Relaxed crystal structures

Li4PbO4 (Cmcm), relaxed in PBE:
{"group": "Cmcm", "cell": {"a": 8.429, "b": 7.316, "c": 6.605}, "sites": [["Li", "8e", 0.1547, 0, 0], ["Li", "8g", 0.1456, 0.2589, 0.25], ["Pb", "4c", 0, 0.6461, 0.25], ["O", "8f", 0, 0.2045, 0.0219], ["O", "8g", 0.2235, 0.5169, 0.25]]}

Li4Mo3O8 (R3m), relaxed in PBE:
{"group": "R3m", "cell": {"a": 5.74, "c": 15.129}, "sites": [["Mo", "9b", 0.4822, 0.5178, 0], ["O", "3a", 0, 0, 0.2364], ["O", "3a", 0, 0, 0.7431], ["O", "9b", 0.4912, 0.5088, 0.2611], ["O", "9b", 0.5078, 0.4922, 0.7508], ["Li", "3a", 0, 0, 0.5097], ["Li", "9b", 0.4965, 0.5035, 0.4976]]}

Li2TeO4 (Imma), relaxed in PBE:
{"group": "Imma", "cell": {"a": 5.987, "b": 6.17, "c": 8.617}, "sites": [["Te", "4a", 0, 0, 0], ["Li", "4d", 0.25, 0.25, 0.75], ["Li", "4e", 0, 0.25, 0.3443], ["O", "8h", 0, -0.013, 0.2164], ["O", "8i", 0.225, 0.25, 0.0019]]}

LiMoON (P63mc), relaxed in PBE:
{"group": "P6_3mc", "cell": {"a": 2.857, "c": 10.639}, "sites": [["Li", "2a", 0, 0, 0], ["Mo", "2b", "2/3", "1/3", 0.2628], ["O", "2b", "1/3", "2/3", 0.1409], ["N", "2b", "1/3", "2/3", 0.3808]]}

Li3Nb4O8 (P2/m), no spin, relaxed in PBE:
{"group": "P2/m", "cell": {"a": 5.092, "b": 2.946, "c": 10.567, "beta": 90.3}, "sites": [["Li", "1a", 0, 0, 0], ["Li", "1c", 0, 0, 0.5], ["Li", "1e", 0.5, 0.5, 0], ["Nb", "2m", 0.3383, 0, 0.2509], ["Nb", "2n", 0.1647, 0.5, 0.7537], ["O", "2m", 0.3201, 0, 0.6377], ["O", "2m", 0.3331, 0, 0.8773], ["O", "2n", 0.1622, 0.5, 0.3679], ["O", "2n", 0.1705, 0.5, 0.125]]}
